Relaxed structures: P63/mmc Lu(10-11) on P2/c MgWO4(010)

3 cells of Lu(10-11) on 3 of MgWO4(010), with [2-1-1-3] along [101]; the film is strained by +4.0% and +0.5% in the plane and −1.7% along its normal. The learned potential PET-MAD placed the film on the substrate, for up to three pairs of terminations. DFT then relaxed up to 6 Å on each side of the interface, with the rest of the substrate held and the rest of the film rigid, and the same atoms of each slab alone.

The strained slab of P63/mmc Lu(10-11) alone (Lu30), relaxed in r2SCAN+rVV10:
30
Lattice="-4.6205 4.9075 0 -9.3535 -4.9075 0 0 0 24" pbc="T T F"
Lu -11.657 -0.246 6.716
Lu -8.539 1.389 6.714
Lu -5.421 3.025 6.715
Lu -9.967 -3.381 7.114
Lu -6.848 -1.745 7.114
Lu -3.731 -0.109 7.115
Lu -9.349 -0.819 9.165
Lu -6.232 0.817 9.165
Lu -3.114 2.453 9.165
Lu -7.71 -3.876 9.632
Lu -4.592 -2.241 9.631
Lu -1.474 -0.605 9.631
Lu -10.189 -2.966 11.781
Lu -7.072 -1.33 11.781
Lu -3.954 0.306 11.781
Lu -10.038 0.488 12.22
Lu -6.921 2.123 12.22
Lu -3.803 3.759 12.22
Lu -7.929 -3.459 14.315
Lu -4.811 -1.823 14.315
Lu -1.693 -0.187 14.315
Lu -10.892 -1.629 14.797
Lu -7.774 0.007 14.797
Lu -4.656 1.643 14.797
Lu -10.291 0.961 16.776
Lu -7.173 2.596 16.776
Lu -4.056 4.232 16.776
Lu -8.609 -2.137 17.199
Lu -5.492 -0.501 17.199
Lu -2.374 1.135 17.199
